Relaxed structures from a DFT study of RuF4 adsorbed on Al-terminated RuAl(100) precovered with 4.7 I per nm²

They can include metastable forms and reference structures, such as a clean host or a free molecule. Learned potentials proposed many of the starting structures, and made any amorphous part.

A slab (Al48F4I5Ru37), relaxed in rev-vdW-DF2 with the first 48 atoms held:
94
Lattice="10.7907 0 0 -4.1503 9.9606 0 0 0 25" pbc="T T F"
Al 0 0 6
Al 4.15 0.83 6
Al 8.3 1.66 6
Al 1.66 2.49 6
Al 5.81 3.32 6
Al -0.83 4.15 6
Al 3.32 4.98 6
Al 7.471 5.81 6
Al 0.83 6.64 6
Al 4.98 7.471 6
Al -1.66 8.3 6
Al 2.49 9.131 6
Ru 2.075 0.415 7.496
Ru 6.225 1.245 7.496
Ru -0.415 2.075 7.496
Ru 3.735 2.905 7.496
Ru 7.886 3.735 7.496
Ru 1.245 4.565 7.496
Ru 5.395 5.395 7.496
Ru -1.245 6.225 7.496
Ru 2.905 7.056 7.496
Ru 7.055 7.886 7.496
Ru 0.415 8.716 7.496
Ru 4.565 9.546 7.496
Al 0 0 8.993
Al 4.15 0.83 8.993
Al 8.3 1.66 8.993
Al 1.66 2.49 8.993
Al 5.81 3.32 8.993
Al -0.83 4.15 8.993
Al 3.32 4.98 8.993
Al 7.471 5.81 8.993
Al 0.83 6.64 8.993
Al 4.98 7.471 8.993
Al -1.66 8.3 8.993
Al 2.49 9.131 8.993
Ru 2.075 0.415 10.489
Ru 6.225 1.245 10.489
Ru -0.415 2.075 10.489
Ru 3.735 2.905 10.489
Ru 7.886 3.735 10.489
Ru 1.245 4.565 10.489
Ru 5.395 5.395 10.489
Ru -1.245 6.225 10.489
Ru 2.905 7.056 10.489
Ru 7.055 7.886 10.489
Ru 0.415 8.716 10.489
Ru 4.565 9.546 10.489
Al 4.172 0.859 11.983
Al 8.279 1.631 11.983
Al 1.654 2.5 11.985
Al 5.788 3.306 11.995
Al -0.823 4.148 11.969
Al 3.31 4.992 12.005
Al 7.446 5.817 11.986
Al 0.855 6.634 11.987
Al 4.99 7.458 12.005
Al -1.667 8.303 11.969
Al 2.513 9.144 11.995
Al -4.144 9.95 11.986
Ru 2.091 0.405 13.481
Ru -0.431 2.085 13.481
Ru 3.698 2.925 13.52
Ru 7.872 3.713 13.464
Ru -1.245 6.225 13.454
Ru 0.429 8.738 13.464
Ru 4.602 9.525 13.52
Ru 6.225 1.245 13.582
Ru 1.215 4.566 13.551
Ru 5.39 5.396 13.554
Ru 2.91 7.054 13.555
Ru 7.086 7.884 13.551
Al 0.03 0.019 14.912
Al 4.104 0.862 14.901
Al 8.347 1.628 14.901
Al 1.63 2.471 14.914
Al 5.767 3.36 14.912
Al -0.869 4.163 14.881
Al 7.493 5.784 14.901
Al 0.807 6.667 14.901
Al -1.622 8.287 14.88
Al 2.534 9.091 14.913
Al 3.285 4.987 14.981
Al 5.015 7.464 14.981
Ru 6.224 1.246 16.575
F 4.157 1.03 16.671
F 8.292 1.463 16.671
F 5.729 3.267 16.683
F 2.57 9.186 16.683
I 8.657 4.628 17.23
I -0.359 7.825 17.231
I 0.828 1.241 17.251
I 2.652 4.892 17.494
I 5.641 7.546 17.498

A slab (Al48F4I5Ru37), relaxed in rev-vdW-DF2 with the first 48 atoms held:
94
Lattice="10.7907 0 0 -4.1503 9.9606 0 0 0 25" pbc="T T F"
Al 0 0 6
Al 4.15 0.83 6
Al 8.3 1.66 6
Al 1.66 2.49 6
Al 5.81 3.32 6
Al -0.83 4.15 6
Al 3.32 4.98 6
Al 7.471 5.81 6
Al 0.83 6.64 6
Al 4.98 7.471 6
Al -1.66 8.3 6
Al 2.49 9.131 6
Ru 2.075 0.415 7.496
Ru 6.225 1.245 7.496
Ru -0.415 2.075 7.496
Ru 3.735 2.905 7.496
Ru 7.886 3.735 7.496
Ru 1.245 4.565 7.496
Ru 5.395 5.395 7.496
Ru -1.245 6.225 7.496
Ru 2.905 7.056 7.496
Ru 7.055 7.886 7.496
Ru 0.415 8.716 7.496
Ru 4.565 9.546 7.496
Al 0 0 8.993
Al 4.15 0.83 8.993
Al 8.3 1.66 8.993
Al 1.66 2.49 8.993
Al 5.81 3.32 8.993
Al -0.83 4.15 8.993
Al 3.32 4.98 8.993
Al 7.471 5.81 8.993
Al 0.83 6.64 8.993
Al 4.98 7.471 8.993
Al -1.66 8.3 8.993
Al 2.49 9.131 8.993
Ru 2.075 0.415 10.489
Ru 6.225 1.245 10.489
Ru -0.415 2.075 10.489
Ru 3.735 2.905 10.489
Ru 7.886 3.735 10.489
Ru 1.245 4.565 10.489
Ru 5.395 5.395 10.489
Ru -1.245 6.225 10.489
Ru 2.905 7.056 10.489
Ru 7.055 7.886 10.489
Ru 0.415 8.716 10.489
Ru 4.565 9.546 10.489
Al 4.149 0.834 11.977
Al 8.268 1.665 11.998
Al 1.642 2.486 11.981
Al 5.818 3.304 11.997
Al -0.836 4.144 11.99
Al 3.333 4.968 11.964
Al 7.496 5.822 11.994
Al 0.83 6.653 11.974
Al 5.01 7.502 11.983
Al -1.684 8.292 11.997
Al 2.49 9.141 11.987
Al 6.643 9.93 11.997
Ru 2.075 0.425 13.522
Ru -0.443 2.056 13.495
Ru 3.711 2.888 13.495
Ru 1.275 4.587 13.484
Ru 5.416 5.417 13.466
Ru -1.209 6.209 13.522
Ru 2.934 7.037 13.47
Ru 0.406 8.741 13.484
Ru 4.545 9.568 13.53
Ru 6.184 1.233 13.562
Ru 7.879 3.723 13.558
Ru 7.063 7.874 13.584
Al -0.004 0.033 14.915
Al 1.621 2.514 14.901
Al 5.771 3.333 14.905
Al -0.792 4.132 14.891
Al 3.363 4.958 14.867
Al 7.52 5.761 14.92
Al 0.862 6.677 14.877
Al 4.948 7.501 14.908
Al -1.605 8.289 14.915
Al 2.464 9.093 14.91
Al 4.114 0.838 14.994
Al 8.249 1.656 14.987
Ru 7.098 7.831 16.58
F 7.568 5.796 16.697
F 5.023 7.669 16.676
F -1.633 7.989 16.67
F -4.092 9.876 16.682
I 4.615 4.462 17.213
I 0.439 3.559 17.256
I 1.743 7.643 17.25
I 3.564 0.899 17.521
I 7.784 1.547 17.525

A slab (Al48F4I5Ru37), relaxed in rev-vdW-DF2 with the first 48 atoms held:
94
Lattice="10.7907 0 0 -4.1503 9.9606 0 0 0 25" pbc="T T F"
Al 0 0 6
Al 4.15 0.83 6
Al 8.3 1.66 6
Al 1.66 2.49 6
Al 5.81 3.32 6
Al -0.83 4.15 6
Al 3.32 4.98 6
Al 7.471 5.81 6
Al 0.83 6.64 6
Al 4.98 7.471 6
Al -1.66 8.3 6
Al 2.49 9.131 6
Ru 2.075 0.415 7.496
Ru 6.225 1.245 7.496
Ru -0.415 2.075 7.496
Ru 3.735 2.905 7.496
Ru 7.886 3.735 7.496
Ru 1.245 4.565 7.496
Ru 5.395 5.395 7.496
Ru -1.245 6.225 7.496
Ru 2.905 7.056 7.496
Ru 7.055 7.886 7.496
Ru 0.415 8.716 7.496
Ru 4.565 9.546 7.496
Al 0 0 8.993
Al 4.15 0.83 8.993
Al 8.3 1.66 8.993
Al 1.66 2.49 8.993
Al 5.81 3.32 8.993
Al -0.83 4.15 8.993
Al 3.32 4.98 8.993
Al 7.471 5.81 8.993
Al 0.83 6.64 8.993
Al 4.98 7.471 8.993
Al -1.66 8.3 8.993
Al 2.49 9.131 8.993
Ru 2.075 0.415 10.489
Ru 6.225 1.245 10.489
Ru -0.415 2.075 10.489
Ru 3.735 2.905 10.489
Ru 7.886 3.735 10.489
Ru 1.245 4.565 10.489
Ru 5.395 5.395 10.489
Ru -1.245 6.225 10.489
Ru 2.905 7.056 10.489
Ru 7.055 7.886 10.489
Ru 0.415 8.716 10.489
Ru 4.565 9.546 10.489
Al 4.148 0.808 11.97
Al 8.294 1.675 11.986
Al 1.64 2.503 11.984
Al 5.83 3.331 11.97
Al -0.821 4.142 12.005
Al 3.3 4.994 11.984
Al 7.497 5.827 11.997
Al 0.842 6.635 12.005
Al 4.994 7.488 11.98
Al -1.665 8.269 11.997
Al 2.474 9.131 11.986
Al 6.63 9.941 11.98
Ru 3.743 2.9 13.448
Ru 2.054 0.396 13.46
Ru 6.19 1.268 13.491
Ru -0.418 2.061 13.527
Ru 7.882 3.727 13.545
Ru 5.404 5.422 13.46
Ru -1.204 6.198 13.533
Ru 2.917 7.064 13.527
Ru 0.422 8.722 13.545
Ru 4.544 9.56 13.479
Ru 1.259 4.556 13.576
Ru 7.055 7.886 13.584
Al 10.753 0.034 14.904
Al 4.102 0.836 14.876
Al 8.268 1.66 14.916
Al 1.684 2.469 14.893
Al 5.786 3.362 14.876
Al 3.349 4.966 14.892
Al 7.519 5.77 14.909
Al 4.934 7.492 14.904
Al -1.604 8.271 14.909
Al 2.478 9.16 14.917
Al -0.819 4.118 14.986
Al 0.864 6.643 14.986
Ru 7.026 7.904 16.574
F 7.57 5.903 16.677
F 4.962 7.616 16.676
F -1.708 8.17 16.677
F 6.5 9.921 16.676
I 7.216 0.586 17.238
I 2.766 1.364 17.221
I 4.782 4.393 17.221
I -0.838 3.559 17.511
I 1.373 6.878 17.51

A slab (Al48F4I5Ru37), relaxed in rev-vdW-DF2 with the first 48 atoms held:
94
Lattice="10.7907 0 0 -4.1503 9.9606 0 0 0 25" pbc="T T F"
Al 0 0 6
Al 4.15 0.83 6
Al 8.3 1.66 6
Al 1.66 2.49 6
Al 5.81 3.32 6
Al -0.83 4.15 6
Al 3.32 4.98 6
Al 7.471 5.81 6
Al 0.83 6.64 6
Al 4.98 7.471 6
Al -1.66 8.3 6
Al 2.49 9.131 6
Ru 2.075 0.415 7.496
Ru 6.225 1.245 7.496
Ru -0.415 2.075 7.496
Ru 3.735 2.905 7.496
Ru 7.886 3.735 7.496
Ru 1.245 4.565 7.496
Ru 5.395 5.395 7.496
Ru -1.245 6.225 7.496
Ru 2.905 7.056 7.496
Ru 7.055 7.886 7.496
Ru 0.415 8.716 7.496
Ru 4.565 9.546 7.496
Al 0 0 8.993
Al 4.15 0.83 8.993
Al 8.3 1.66 8.993
Al 1.66 2.49 8.993
Al 5.81 3.32 8.993
Al -0.83 4.15 8.993
Al 3.32 4.98 8.993
Al 7.471 5.81 8.993
Al 0.83 6.64 8.993
Al 4.98 7.471 8.993
Al -1.66 8.3 8.993
Al 2.49 9.131 8.993
Ru 2.075 0.415 10.489
Ru 6.225 1.245 10.489
Ru -0.415 2.075 10.489
Ru 3.735 2.905 10.489
Ru 7.886 3.735 10.489
Ru 1.245 4.565 10.489
Ru 5.395 5.395 10.489
Ru -1.245 6.225 10.489
Ru 2.905 7.056 10.489
Ru 7.055 7.886 10.489
Ru 0.415 8.716 10.489
Ru 4.565 9.546 10.489
Al 4.151 0.858 11.994
Al 8.271 1.651 11.997
Al 1.657 2.482 11.991
Al 5.811 3.295 11.997
Al -0.827 4.132 11.981
Al 3.332 4.985 11.974
Al 7.475 5.811 11.977
Al 0.813 6.648 11.964
Al 4.99 7.475 11.987
Al -1.678 8.301 11.998
Al 2.507 9.171 11.983
Al -4.132 9.932 11.999
Ru -0.421 2.042 13.495
Ru 3.706 2.932 13.523
Ru 7.895 3.739 13.522
Ru 1.254 4.602 13.484
Ru 5.422 5.396 13.484
Ru -1.252 6.197 13.495
Ru 2.876 7.075 13.469
Ru 0.427 8.744 13.466
Ru 4.593 9.536 13.531
Ru 2.067 0.405 13.559
Ru 6.211 1.248 13.583
Ru 7.06 7.843 13.562
Al 4.085 0.857 14.922
Al 8.332 1.669 14.915
Al 1.628 2.519 14.892
Al 5.779 3.367 14.915
Al -0.793 4.123 14.9
Al 3.342 5.024 14.878
Al 0.793 6.671 14.867
Al 4.956 7.431 14.909
Al -1.633 8.269 14.906
Al 2.531 9.113 14.908
Al 7.491 5.78 14.994
Al 6.656 9.911 14.987
Ru 6.157 1.262 16.579
F 4.098 0.914 16.698
F 8.198 1.681 16.681
F 5.513 3.224 16.67
F 2.657 9.246 16.676
I 3.899 6.211 17.25
I -0.145 7.635 17.214
I 0.632 3.432 17.257
I 7.762 5.292 17.52
I 6.732 9.438 17.524

A slab (Al48I5Ru36), relaxed in rev-vdW-DF2 with the first 48 atoms held:
89
Lattice="10.7907 0 0 -4.1503 9.9606 0 0 0 25" pbc="T T F"
Al 0 0 6
Al 4.15 0.83 6
Al 8.3 1.66 6
Al 1.66 2.49 6
Al 5.81 3.32 6
Al -0.83 4.15 6
Al 3.32 4.98 6
Al 7.471 5.81 6
Al 0.83 6.64 6
Al 4.98 7.471 6
Al -1.66 8.3 6
Al 2.49 9.131 6
Ru 2.075 0.415 7.496
Ru 6.225 1.245 7.496
Ru -0.415 2.075 7.496
Ru 3.735 2.905 7.496
Ru 7.886 3.735 7.496
Ru 1.245 4.565 7.496
Ru 5.395 5.395 7.496
Ru -1.245 6.225 7.496
Ru 2.905 7.056 7.496
Ru 7.055 7.886 7.496
Ru 0.415 8.716 7.496
Ru 4.565 9.546 7.496
Al 0 0 8.993
Al 4.15 0.83 8.993
Al 8.3 1.66 8.993
Al 1.66 2.49 8.993
Al 5.81 3.32 8.993
Al -0.83 4.15 8.993
Al 3.32 4.98 8.993
Al 7.471 5.81 8.993
Al 0.83 6.64 8.993
Al 4.98 7.471 8.993
Al -1.66 8.3 8.993
Al 2.49 9.131 8.993
Ru 2.075 0.415 10.489
Ru 6.225 1.245 10.489
Ru -0.415 2.075 10.489
Ru 3.735 2.905 10.489
Ru 7.886 3.735 10.489
Ru 1.245 4.565 10.489
Ru 5.395 5.395 10.489
Ru -1.245 6.225 10.489
Ru 2.905 7.056 10.489
Ru 7.055 7.886 10.489
Ru 0.415 8.716 10.489
Ru 4.565 9.546 10.489
Al 4.168 0.838 11.961
Al 8.282 1.652 11.961
Al 1.644 2.512 11.985
Al 5.785 3.316 11.99
Al -0.808 4.155 11.985
Al 3.311 4.979 12.005
Al 7.455 5.84 11.986
Al 0.845 6.611 11.986
Al 4.989 7.472 12.005
Al -1.683 8.296 11.985
Al 2.516 9.134 11.99
Al -4.134 9.939 11.985
Ru 2.088 0.405 13.485
Ru -0.427 2.085 13.485
Ru 3.699 2.894 13.496
Ru 7.854 3.74 13.462
Ru 5.403 5.415 13.549
Ru -1.245 6.225 13.469
Ru 2.897 7.036 13.549
Ru 0.447 8.711 13.462
Ru 4.602 9.556 13.496
Ru 6.225 1.245 13.594
Ru 1.244 4.56 13.651
Ru 7.057 7.891 13.651
Al 4.132 0.817 14.775
Al 8.319 1.673 14.775
Al 0.037 0.051 14.913
Al 1.623 2.439 14.913
Al 5.747 3.337 14.889
Al -0.877 4.165 14.888
Al 3.353 4.947 14.931
Al 7.521 5.782 14.892
Al 0.78 6.669 14.892
Al 4.948 7.504 14.931
Al -1.613 8.286 14.888
Al 2.553 9.114 14.889
I 0.83 1.245 17.345
I 4.479 4.06 17.35
I 8.635 4.487 17.31
I -0.335 7.964 17.31
I 3.821 8.391 17.35
